Relaxed structures from a DFT study of Bi on Rh's site at the coherent twin boundary on (111) in Rh (Fm-3m)

They can include metastable forms and reference structures, such as a clean host or a free molecule. Learned potentials proposed many of the starting structures, and made any amorphous part.

A guest at one site (BiRh191), relaxed in r2SCAN:
192
Lattice="8.0634 -4.6554 0 0 9.3109 0 0 0 35.1183" pbc="T T T"
Rh 5.376 -3.104 2.173
Rh 1.343 -0.776 2.17
Rh 4.032 -0.776 2.17
Rh 6.719 -0.776 2.175
Rh 0 1.551 2.17
Rh 2.688 1.552 2.175
Rh 5.376 1.551 2.17
Rh 1.344 3.88 2.17
Rh 4.032 3.88 2.17
Rh 6.72 3.88 2.175
Rh 0 6.207 2.173
Rh 2.688 6.207 2.175
Rh 8.048 -1.543 4.347
Rh 5.391 3.113 4.347
Rh 2.688 7.741 4.347
Rh 6.723 -3.875 4.37
Rh 5.37 -1.551 4.37
Rh 1.342 0.775 4.363
Rh 4.034 0.775 4.363
Rh 6.716 0.781 4.37
Rh 2.688 3.106 4.363
Rh 1.341 5.426 4.37
Rh 4.034 5.426 4.37
Rh 0.006 7.759 4.37
Rh 2.688 -0.039 6.511
Rh 1.31 2.347 6.511
Rh 4.065 2.347 6.511
Rh 6.712 -2.324 6.557
Rh 0 0 6.561
Rh 5.376 0 6.561
Rh 8.056 0.004 6.557
Rh 6.727 2.332 6.557
Rh 2.688 4.655 6.561
Rh 5.383 4.659 6.557
Rh 1.344 6.975 6.557
Rh 4.032 6.975 6.557
Rh 5.376 -3.104 8.777
Rh 8.001 -3.111 8.777
Rh 4.069 -0.826 8.777
Rh 6.726 -0.78 8.777
Rh 5.438 1.545 8.777
Bi 2.688 1.552 8.777
Rh 1.319 3.937 8.777
Rh 4.057 3.937 8.777
Rh 6.713 3.876 8.777
Rh 0 6.207 8.777
Rh 2.688 6.215 8.777
Rh 1.306 8.485 8.777
Rh 6.712 -2.324 10.998
Rh 0 0 10.994
Rh 2.688 -0.039 11.043
Rh 5.376 0 10.994
Rh 8.056 0.004 10.998
Rh 1.31 2.347 11.043
Rh 4.065 2.347 11.043
Rh 6.727 2.332 10.998
Rh 2.688 4.655 10.994
Rh 5.383 4.659 10.998
Rh 1.344 6.975 10.998
Rh 4.032 6.975 10.998
Rh 6.723 -3.875 13.185
Rh 5.37 -1.551 13.185
Rh 8.048 -1.543 13.207
Rh 1.342 0.775 13.191
Rh 4.034 0.775 13.191
Rh 6.716 0.781 13.185
Rh 2.688 3.106 13.191
Rh 5.391 3.113 13.207
Rh 1.341 5.426 13.185
Rh 4.034 5.426 13.185
Rh 2.688 7.741 13.207
Rh 0.006 7.759 13.185
Rh 5.376 -3.104 15.382
Rh 1.343 -0.776 15.385
Rh 4.032 -0.776 15.385
Rh 6.719 -0.776 15.379
Rh 0 1.551 15.385
Rh 2.688 1.552 15.379
Rh 5.376 1.551 15.385
Rh 1.344 3.88 15.385
Rh 4.032 3.88 15.385
Rh 6.72 3.88 15.379
Rh 0 6.207 15.382
Rh 2.688 6.207 15.379
Rh 6.719 -2.327 17.575
Rh 0 0 17.572
Rh 2.688 0 17.573
Rh 5.376 0 17.572
Rh 8.062 0 17.575
Rh 1.344 2.328 17.573
Rh 4.031 2.328 17.573
Rh 6.72 2.329 17.575
Rh 2.688 4.656 17.572
Rh 5.377 4.656 17.575
Rh 1.344 6.982 17.575
Rh 4.031 6.982 17.575
Rh 6.72 -3.879 19.765
Rh 2.688 -1.552 19.766
Rh 5.375 -1.552 19.765
Rh 1.345 0.776 19.766
Rh 4.031 0.776 19.766
Rh 6.719 0.776 19.765
Rh 0 3.104 19.766
Rh 2.688 3.103 19.766
Rh 5.376 3.104 19.766
Rh 1.344 5.431 19.765
Rh 4.032 5.431 19.765
Rh 0 7.759 19.765
Rh 5.376 -3.104 21.958
Rh 1.344 -0.776 21.958
Rh 4.032 -0.776 21.958
Rh 6.719 -0.776 21.957
Rh 0 1.552 21.958
Rh 2.688 1.552 21.958
Rh 5.376 1.552 21.958
Rh 1.344 3.88 21.958
Rh 4.032 3.88 21.958
Rh 6.72 3.88 21.957
Rh 0 6.207 21.958
Rh 2.688 6.207 21.957
Rh 4.032 -2.328 24.141
Rh 6.72 -2.328 24.141
Rh -0.001 0 24.141
Rh 2.688 0 24.14
Rh 5.376 0 24.141
Rh 1.344 2.328 24.14
Rh 4.031 2.328 24.14
Rh 6.719 2.328 24.141
Rh 0 4.655 24.141
Rh 2.688 4.656 24.141
Rh 5.376 4.655 24.141
Rh 1.344 6.983 24.141
Rh 6.719 -3.879 26.336
Rh 2.688 -1.552 26.336
Rh 5.375 -1.552 26.336
Rh 1.344 0.776 26.336
Rh 4.031 0.776 26.336
Rh 6.72 0.776 26.336
Rh 0 3.104 26.336
Rh 2.688 3.103 26.336
Rh 5.375 3.104 26.336
Rh 1.344 5.431 26.336
Rh 4.032 5.431 26.336
Rh 0 7.759 26.336
Rh 4.032 -2.328 28.532
Rh 6.72 -2.328 28.532
Rh -0.001 0 28.532
Rh 2.688 0 28.532
Rh 5.376 0 28.532
Rh 1.344 2.328 28.532
Rh 4.031 2.328 28.532
Rh 6.719 2.328 28.532
Rh 0 4.655 28.532
Rh 2.688 4.656 28.532
Rh 5.376 4.655 28.532
Rh 1.344 6.983 28.532
Rh 5.376 -3.104 30.715
Rh 1.344 -0.776 30.715
Rh 4.032 -0.776 30.715
Rh 6.719 -0.776 30.716
Rh 0 1.552 30.715
Rh 2.688 1.552 30.715
Rh 5.376 1.552 30.715
Rh 1.344 3.88 30.715
Rh 4.032 3.88 30.715
Rh 6.72 3.88 30.716
Rh 0 6.207 30.715
Rh 2.688 6.207 30.716
Rh 6.72 -3.879 32.908
Rh 2.688 -1.552 32.907
Rh 5.375 -1.552 32.908
Rh 1.345 0.776 32.907
Rh 4.031 0.776 32.907
Rh 6.719 0.776 32.908
Rh 0 3.104 32.907
Rh 2.688 3.103 32.907
Rh 5.376 3.104 32.907
Rh 1.344 5.431 32.908
Rh 4.032 5.431 32.908
Rh 0 7.759 32.908
Rh 6.719 -2.327 35.098
Rh 0 0 35.101
Rh 2.688 0 35.1
Rh 5.376 0 35.101
Rh 8.062 0 35.098
Rh 1.344 2.328 35.1
Rh 4.031 2.328 35.1
Rh 6.72 2.329 35.098
Rh 2.688 4.656 35.101
Rh 5.377 4.656 35.098
Rh 1.344 6.982 35.098
Rh 4.031 6.982 35.098

A guest at one site (BiRh191), relaxed in r2SCAN:
192
Lattice="8.0634 -4.6554 0 0 9.3109 0 0 0 35.1183" pbc="T T T"
Rh 5.362 -3.096 2.153
Rh 1.345 -0.776 2.165
Rh 4.028 -0.772 2.176
Rh 6.717 -0.781 2.176
Rh 0 1.553 2.165
Rh 2.702 1.56 2.153
Rh 5.381 1.553 2.176
Rh 1.346 3.874 2.176
Rh 4.035 3.884 2.176
Rh 6.719 3.879 2.165
Rh 0 6.191 2.153
Rh 2.682 6.208 2.176
Rh 6.686 -3.86 4.319
Rh 1.378 0.795 4.319
Rh 0 7.72 4.319
Rh 2.685 -1.55 4.378
Rh 5.366 -1.547 4.372
Rh 4.04 0.782 4.372
Rh 6.72 0.765 4.372
Rh 0 3.101 4.378
Rh 2.697 3.108 4.372
Rh 5.378 3.105 4.378
Rh 1.343 5.421 4.372
Rh 4.023 5.437 4.372
Rh 4.033 -2.328 6.577
Rh 6.69 -2.277 6.575
Bi 0 0 6.591
Rh 2.746 0 6.575
Rh 5.376 0 6.574
Rh 4.031 2.327 6.577
Rh 6.691 2.277 6.575
Rh 1.373 2.378 6.575
Rh 0 4.657 6.577
Rh 2.688 4.655 6.574
Rh 5.317 4.656 6.575
Rh 1.373 6.933 6.575
Rh 5.378 -3.105 8.792
Rh 1.387 -0.801 8.846
Rh 4.039 -0.777 8.793
Rh 6.717 -0.769 8.793
Rh 5.371 1.546 8.793
Rh 0 1.602 8.846
Rh 2.686 1.55 8.792
Rh 1.347 3.886 8.793
Rh 4.025 3.879 8.793
Rh 6.676 3.855 8.846
Rh 0 6.21 8.792
Rh 2.692 6.201 8.793
Rh 4.031 -2.327 10.998
Rh 6.712 -2.326 11.008
Rh 0 0 11.001
Rh 2.693 0.005 11.008
Rh 5.376 0 10.998
Rh 1.351 2.33 11.008
Rh 4.033 2.328 10.998
Rh 6.721 2.32 11.008
Rh 0 4.654 10.998
Rh 2.688 4.655 10.998
Rh 5.37 4.661 11.008
Rh 1.342 6.976 11.008
Rh 6.719 -3.879 13.185
Rh 2.69 -1.553 13.186
Rh 5.375 -1.551 13.184
Rh 1.345 0.776 13.185
Rh 4.033 0.776 13.184
Rh 6.719 0.775 13.184
Rh 0 3.106 13.186
Rh 2.688 3.105 13.184
Rh 5.373 3.102 13.186
Rh 1.345 5.43 13.184
Rh 4.03 5.431 13.184
Rh 0 7.758 13.185
Rh 5.375 -3.103 15.378
Rh 1.344 -0.776 15.377
Rh 4.031 -0.775 15.378
Rh 6.719 -0.777 15.378
Rh 0 1.552 15.377
Rh 2.688 1.552 15.378
Rh 5.376 1.552 15.378
Rh 1.344 3.879 15.378
Rh 4.032 3.88 15.378
Rh 6.72 3.88 15.377
Rh 0 6.207 15.378
Rh 2.687 6.207 15.378
Rh 4.032 -2.328 17.569
Rh 6.72 -2.328 17.57
Rh 0 0 17.569
Rh 2.688 0 17.57
Rh 5.376 0 17.568
Rh 1.344 2.327 17.57
Rh 4.032 2.328 17.569
Rh 6.72 2.328 17.57
Rh 0 4.655 17.569
Rh 2.688 4.655 17.568
Rh 5.376 4.656 17.57
Rh 1.344 6.983 17.57
Rh 6.719 -3.88 19.761
Rh 2.688 -1.552 19.761
Rh 5.376 -1.552 19.761
Rh 1.344 0.776 19.761
Rh 4.032 0.776 19.761
Rh 6.719 0.776 19.761
Rh 0 3.103 19.761
Rh 2.688 3.104 19.761
Rh 5.376 3.104 19.761
Rh 1.344 5.431 19.761
Rh 4.032 5.431 19.761
Rh 0 7.759 19.761
Rh 5.376 -3.104 21.953
Rh 1.344 -0.776 21.954
Rh 4.032 -0.776 21.953
Rh 6.72 -0.776 21.953
Rh 0 1.552 21.954
Rh 2.688 1.552 21.953
Rh 5.375 1.552 21.953
Rh 1.344 3.88 21.953
Rh 4.032 3.879 21.953
Rh 6.719 3.879 21.954
Rh 0 6.207 21.953
Rh 2.688 6.207 21.953
Rh 4.032 -2.328 24.137
Rh 6.719 -2.328 24.137
Rh 0 0 24.136
Rh 2.688 0 24.137
Rh 5.376 0 24.137
Rh 1.344 2.328 24.137
Rh 4.032 2.328 24.137
Rh 6.72 2.328 24.137
Rh 0 4.655 24.137
Rh 2.688 4.655 24.137
Rh 5.375 4.656 24.137
Rh 1.344 6.983 24.137
Rh 6.72 -3.88 26.333
Rh 2.688 -1.552 26.332
Rh 5.376 -1.552 26.333
Rh 1.344 0.776 26.333
Rh 4.032 0.776 26.333
Rh 6.719 0.776 26.333
Rh 0 3.104 26.332
Rh 2.688 3.104 26.333
Rh 5.376 3.104 26.332
Rh 1.344 5.432 26.333
Rh 4.032 5.431 26.333
Rh 0 7.759 26.333
Rh 4.031 -2.327 28.529
Rh 6.719 -2.327 28.528
Rh 0 0 28.528
Rh 2.688 0 28.528
Rh 5.376 0 28.528
Rh 1.344 2.328 28.528
Rh 4.032 2.328 28.529
Rh 6.719 2.327 28.528
Rh 0 4.655 28.529
Rh 2.688 4.655 28.528
Rh 5.375 4.656 28.528
Rh 1.344 6.983 28.528
Rh 5.376 -3.104 30.712
Rh 1.343 -0.776 30.71
Rh 4.031 -0.776 30.713
Rh 6.72 -0.776 30.713
Rh 0 1.551 30.71
Rh 2.688 1.552 30.712
Rh 5.376 1.552 30.713
Rh 1.344 3.879 30.713
Rh 4.032 3.88 30.713
Rh 6.72 3.88 30.71
Rh 0 6.207 30.712
Rh 2.687 6.208 30.713
Rh 6.72 -3.88 32.904
Rh 2.688 -1.552 32.907
Rh 5.374 -1.551 32.904
Rh 1.344 0.776 32.904
Rh 4.033 0.777 32.904
Rh 6.72 0.774 32.904
Rh 0 3.104 32.907
Rh 2.689 3.104 32.904
Rh 5.375 3.103 32.907
Rh 1.344 5.43 32.904
Rh 4.031 5.432 32.904
Rh 0 7.759 32.904
Rh 4.032 -2.328 35.101
Rh 6.72 -2.327 35.093
Rh 0 0 35.096
Rh 2.689 -0.001 35.093
Rh 5.376 0 35.098
Rh 1.344 2.329 35.093
Rh 4.032 2.328 35.101
Rh 6.719 2.327 35.093
Rh 0 4.655 35.101
Rh 2.688 4.655 35.098
Rh 5.375 4.655 35.093
Rh 1.345 6.983 35.093

A guest at one site (BiRh191), relaxed in r2SCAN:
192
Lattice="8.0634 -4.6554 0 0 9.3109 0 0 0 35.1183" pbc="T T T"
Rh 8.029 -3.084 2.12
Rh 2.722 1.572 2.12
Rh 1.344 8.495 2.12
Rh 5.367 -3.098 2.178
Rh 4.029 -0.775 2.182
Rh 6.711 -0.772 2.178
Rh 5.384 1.557 2.178
Rh 1.344 3.877 2.182
Rh 4.041 3.884 2.178
Rh 6.722 3.881 2.182
Rh 0.001 6.197 2.178
Rh 2.687 6.197 2.178
Rh 5.375 -1.552 4.39
Rh 8.034 -1.501 4.389
Bi 1.344 0.776 4.384
Rh 4.091 0.776 4.389
Rh 6.72 0.776 4.39
Rh 5.376 3.104 4.39
Rh 8.034 3.053 4.389
Rh 2.717 3.155 4.389
Rh 1.344 5.431 4.39
Rh 4.032 5.431 4.39
Rh 6.66 5.431 4.389
Rh 2.717 7.708 4.389
Rh 4.041 -2.332 6.592
Rh 6.722 -2.329 6.587
Rh 2.719 -0.018 6.649
Rh 5.384 -0.006 6.592
Rh 4.03 2.327 6.587
Rh 6.71 2.323 6.592
Rh 1.344 2.363 6.649
Rh 5.367 4.649 6.592
Rh 8.033 4.638 6.649
Rh 0.001 4.666 6.592
Rh 2.687 4.666 6.592
Rh 1.344 6.985 6.587
Rh 8.06 -3.102 8.807
Rh 4.044 -0.783 8.818
Rh 6.725 -0.775 8.792
Rh 5.373 1.546 8.792
Rh 2.691 1.554 8.807
Rh 8.06 1.557 8.792
Rh 1.344 3.894 8.818
Rh 4.026 3.88 8.792
Rh 6.707 3.872 8.818
Rh 2.691 6.212 8.792
Rh 5.378 6.202 8.792
Rh 1.344 8.531 8.807
Rh 4.034 -2.329 10.997
Rh 6.719 -2.327 10.997
Rh -0.001 0 11
Rh 2.689 0 11
Rh 5.378 -0.001 10.997
Rh 1.344 2.329 11
Rh 4.033 2.328 10.997
Rh 6.717 2.326 10.997
Rh 0 4.658 10.997
Rh 2.688 4.658 10.997
Rh 5.373 4.654 10.997
Rh 1.344 6.982 10.997
Rh 6.719 -3.879 13.181
Rh 2.688 -1.553 13.181
Rh 5.375 -1.552 13.181
Rh 1.344 0.776 13.18
Rh 4.032 0.776 13.181
Rh 6.72 0.776 13.179
Rh -0.001 3.104 13.181
Rh 2.688 3.104 13.181
Rh 5.376 3.104 13.181
Rh 1.344 5.431 13.181
Rh 4.032 5.431 13.179
Rh 0 7.758 13.181
Rh 5.376 -3.103 15.374
Rh 1.344 -0.776 15.373
Rh 4.032 -0.776 15.374
Rh 6.72 -0.776 15.374
Rh 0 1.552 15.373
Rh 2.688 1.552 15.373
Rh 5.375 1.552 15.374
Rh 1.344 3.88 15.374
Rh 4.032 3.879 15.374
Rh 6.719 3.879 15.374
Rh 0 6.207 15.374
Rh 2.687 6.207 15.374
Rh 4.032 -2.328 17.565
Rh 6.72 -2.328 17.565
Rh 0 0 17.565
Rh 2.688 0 17.565
Rh 5.376 0 17.565
Rh 1.344 2.328 17.565
Rh 4.032 2.328 17.565
Rh 6.719 2.328 17.565
Rh 0 4.656 17.565
Rh 2.688 4.656 17.565
Rh 5.376 4.655 17.565
Rh 1.344 6.983 17.565
Rh 6.72 -3.88 19.756
Rh 2.688 -1.552 19.756
Rh 5.375 -1.552 19.757
Rh 1.344 0.776 19.757
Rh 4.032 0.776 19.756
Rh 6.72 0.776 19.756
Rh 0 3.104 19.756
Rh 2.688 3.104 19.756
Rh 5.376 3.104 19.757
Rh 1.344 5.431 19.757
Rh 4.032 5.431 19.756
Rh 0 7.759 19.756
Rh 5.376 -3.104 21.949
Rh 1.344 -0.776 21.949
Rh 4.032 -0.776 21.949
Rh 6.72 -0.776 21.949
Rh 0 1.552 21.949
Rh 2.688 1.552 21.949
Rh 5.376 1.552 21.949
Rh 1.344 3.88 21.949
Rh 4.032 3.879 21.949
Rh 6.719 3.879 21.949
Rh 0 6.207 21.949
Rh 2.688 6.207 21.949
Rh 4.032 -2.328 24.133
Rh 6.719 -2.328 24.132
Rh 0 0 24.132
Rh 2.688 0 24.132
Rh 5.376 0 24.133
Rh 1.344 2.327 24.132
Rh 4.032 2.328 24.132
Rh 6.719 2.328 24.133
Rh 0 4.656 24.133
Rh 2.688 4.656 24.133
Rh 5.376 4.655 24.133
Rh 1.344 6.983 24.132
Rh 6.719 -3.879 26.328
Rh 2.688 -1.552 26.328
Rh 5.375 -1.552 26.33
Rh 1.344 0.776 26.328
Rh 4.032 0.776 26.328
Rh 6.72 0.776 26.328
Rh 0 3.104 26.328
Rh 2.688 3.104 26.328
Rh 5.376 3.104 26.33
Rh 1.344 5.431 26.33
Rh 4.032 5.431 26.328
Rh 0 7.759 26.328
Rh 4.031 -2.327 28.525
Rh 6.719 -2.328 28.524
Rh 0.001 0 28.523
Rh 2.687 0 28.523
Rh 5.375 0 28.525
Rh 1.344 2.327 28.523
Rh 4.032 2.328 28.524
Rh 6.72 2.328 28.525
Rh 0 4.655 28.525
Rh 2.688 4.655 28.525
Rh 5.376 4.656 28.525
Rh 1.344 6.983 28.524
Rh 5.375 -3.103 30.708
Rh 1.344 -0.776 30.708
Rh 4.032 -0.776 30.71
Rh 6.718 -0.775 30.708
Rh 0 1.552 30.708
Rh 2.688 1.552 30.708
Rh 5.377 1.553 30.708
Rh 1.344 3.88 30.71
Rh 4.033 3.88 30.708
Rh 6.719 3.879 30.71
Rh 0 6.206 30.708
Rh 2.687 6.206 30.708
Rh 2.689 -1.552 32.898
Rh 5.375 -1.551 32.906
Rh 1.344 0.776 32.9
Rh 4.033 0.775 32.898
Rh 6.72 0.776 32.903
Rh 0 3.105 32.898
Rh 2.688 3.105 32.898
Rh 5.376 3.104 32.906
Rh 8.063 3.103 32.898
Rh 1.344 5.431 32.906
Rh 4.032 5.431 32.903
Rh 6.719 5.431 32.898
Rh 6.706 -2.32 35.076
Rh 2.689 -0.001 35.087
Rh 5.373 0.005 35.1
Rh 8.061 -0.005 35.1
Rh 1.344 2.329 35.087
Rh 4.046 2.336 35.076
Rh 6.725 2.328 35.1
Rh 2.69 4.651 35.1
Rh 5.379 4.66 35.1
Rh 8.062 4.655 35.087
Rh 1.344 6.967 35.076
Rh 4.026 6.983 35.1

A guest at one site (BiRh191), relaxed in r2SCAN:
192
Lattice="8.0634 -4.6554 0 0 9.3109 0 0 0 35.1183" pbc="T T T"
Rh 5.376 -3.104 2.193
Rh 8.004 -3.104 2.193
Rh 4.062 -0.827 2.193
Rh 6.72 -0.776 2.194
Bi 2.688 1.552 2.191
Rh 5.435 1.551 2.193
Rh 1.314 3.931 2.193
Rh 4.061 3.931 2.193
Rh 6.719 3.879 2.194
Rh 0 6.207 2.193
Rh 2.688 6.207 2.194
Rh 1.314 8.484 2.193
Rh 5.384 -1.556 4.406
Rh 2.688 -1.549 4.4
Rh 6.727 0.77 4.406
Rh 0.003 3.102 4.4
Rh 5.373 3.102 4.4
Rh 8.055 3.1 4.406
Rh 1.345 5.441 4.406
Rh 4.031 5.441 4.406
Rh 6.712 5.426 4.406
Rh 1.31 0.756 4.461
Rh 4.066 0.756 4.461
Rh 2.688 3.143 4.461
Rh 4.034 -2.322 6.593
Rh 6.723 -2.332 6.593
Rh 2.688 -0.001 6.606
Rh 5.391 -0.009 6.617
Rh 1.343 2.328 6.606
Rh 4.033 2.328 6.606
Rh 6.716 2.323 6.593
Rh 8.048 4.646 6.617
Rh 0.006 4.655 6.593
Rh 2.688 4.673 6.617
Rh 5.37 4.655 6.593
Rh 1.342 6.988 6.593
Rh 5.376 -3.104 8.794
Rh 8.062 -3.104 8.8
Rh 4.033 -0.777 8.8
Rh 6.72 -0.776 8.792
Rh 2.688 1.552 8.797
Rh 5.377 1.551 8.8
Rh 1.343 3.881 8.8
Rh 4.032 3.881 8.8
Rh 6.719 3.88 8.792
Rh 0 6.207 8.794
Rh 2.688 6.207 8.792
Rh 1.343 8.534 8.8
Rh 6.719 -2.327 10.992
Rh 0 0 10.994
Rh 2.688 0 10.993
Rh 5.376 0 10.994
Rh 8.062 0 10.992
Rh 1.344 2.328 10.993
Rh 4.032 2.328 10.993
Rh 6.72 2.329 10.992
Rh 2.688 4.656 10.994
Rh 5.377 4.655 10.992
Rh 1.345 6.982 10.992
Rh 4.031 6.982 10.992
Rh 6.719 -3.88 13.177
Rh 2.688 -1.552 13.176
Rh 5.376 -1.552 13.177
Rh 1.344 0.776 13.177
Rh 4.032 0.776 13.177
Rh 6.72 0.776 13.177
Rh 0 3.104 13.176
Rh 2.688 3.104 13.177
Rh 5.376 3.104 13.176
Rh 1.344 5.432 13.177
Rh 4.032 5.432 13.177
Rh 0 7.759 13.177
Rh 5.376 -3.104 15.37
Rh 1.344 -0.776 15.369
Rh 4.032 -0.776 15.369
Rh 6.719 -0.776 15.369
Rh 0 1.552 15.369
Rh 2.688 1.552 15.369
Rh 5.375 1.552 15.369
Rh 1.344 3.879 15.369
Rh 4.032 3.879 15.369
Rh 6.72 3.88 15.369
Rh 0 6.207 15.37
Rh 2.688 6.207 15.369
Rh 4.032 -2.328 17.561
Rh 6.72 -2.328 17.561
Rh 0 0 17.561
Rh 2.688 0 17.561
Rh 5.376 0 17.561
Rh 1.344 2.328 17.561
Rh 4.032 2.328 17.561
Rh 6.719 2.328 17.561
Rh 0 4.655 17.561
Rh 2.688 4.655 17.561
Rh 5.376 4.655 17.561
Rh 1.344 6.983 17.561
Rh 6.72 -3.88 19.752
Rh 2.688 -1.552 19.753
Rh 5.376 -1.552 19.752
Rh 1.344 0.776 19.752
Rh 4.032 0.776 19.752
Rh 6.719 0.776 19.752
Rh 0 3.103 19.753
Rh 2.688 3.104 19.752
Rh 5.375 3.103 19.753
Rh 1.344 5.431 19.752
Rh 4.032 5.431 19.752
Rh 0 7.759 19.752
Rh 5.376 -3.104 21.945
Rh 1.344 -0.776 21.945
Rh 4.032 -0.776 21.945
Rh 6.719 -0.776 21.945
Rh 0 1.552 21.945
Rh 2.688 1.552 21.944
Rh 5.376 1.552 21.945
Rh 1.344 3.88 21.945
Rh 4.032 3.88 21.945
Rh 6.72 3.88 21.945
Rh 0 6.207 21.945
Rh 2.688 6.207 21.945
Rh 4.032 -2.328 24.129
Rh 6.72 -2.328 24.129
Rh 0 0 24.129
Rh 2.688 0 24.128
Rh 5.376 0 24.129
Rh 1.344 2.328 24.128
Rh 4.032 2.328 24.128
Rh 6.719 2.328 24.129
Rh 0 4.655 24.129
Rh 2.688 4.655 24.129
Rh 5.375 4.655 24.129
Rh 1.344 6.983 24.129
Rh 6.72 -3.879 26.325
Rh 2.688 -1.552 26.325
Rh 5.375 -1.552 26.325
Rh 1.344 0.776 26.323
Rh 4.031 0.776 26.323
Rh 6.719 0.776 26.325
Rh 0 3.104 26.325
Rh 2.688 3.103 26.323
Rh 5.376 3.104 26.325
Rh 1.344 5.431 26.325
Rh 4.032 5.431 26.325
Rh 0 7.759 26.325
Rh 6.718 -2.327 28.52
Rh 2.688 0 28.52
Rh 5.377 -0.001 28.523
Rh 8.062 0 28.52
Rh 1.344 2.328 28.52
Rh 4.032 2.328 28.52
Rh 6.721 2.329 28.52
Rh 2.688 4.656 28.523
Rh 5.377 4.656 28.52
Rh 8.063 4.655 28.523
Rh 1.344 6.982 28.52
Rh 4.031 6.982 28.52
Rh 5.376 -3.104 30.707
Rh 8.062 -3.104 30.701
Rh 4.033 -0.777 30.701
Rh 6.719 -0.776 30.71
Rh 2.688 1.552 30.704
Rh 5.377 1.551 30.701
Rh 1.344 3.881 30.701
Rh 4.032 3.881 30.701
Rh 6.72 3.88 30.71
Rh 0 6.207 30.707
Rh 2.688 6.207 30.71
Rh 1.343 8.534 30.701
Rh 6.723 -3.875 32.905
Rh 5.37 -1.551 32.905
Rh 8.049 -1.544 32.881
Rh 1.343 0.775 32.892
Rh 4.033 0.775 32.892
Rh 6.716 0.781 32.905
Rh 2.688 3.105 32.892
Rh 5.39 3.112 32.881
Rh 1.342 5.426 32.905
Rh 4.034 5.426 32.905
Rh 2.688 7.743 32.881
Rh 0.006 7.76 32.905
Rh 2.688 -0.039 35.044
Rh 1.31 2.347 35.044
Rh 4.066 2.347 35.044
Rh 6.711 -2.322 35.1
Rh 0.003 0.002 35.106
Rh 5.373 0.002 35.106
Rh 8.054 0.004 35.1
Rh 6.728 2.333 35.1
Rh 2.688 4.652 35.106
Rh 5.385 4.66 35.1
Rh 1.345 6.973 35.1
Rh 4.031 6.973 35.1
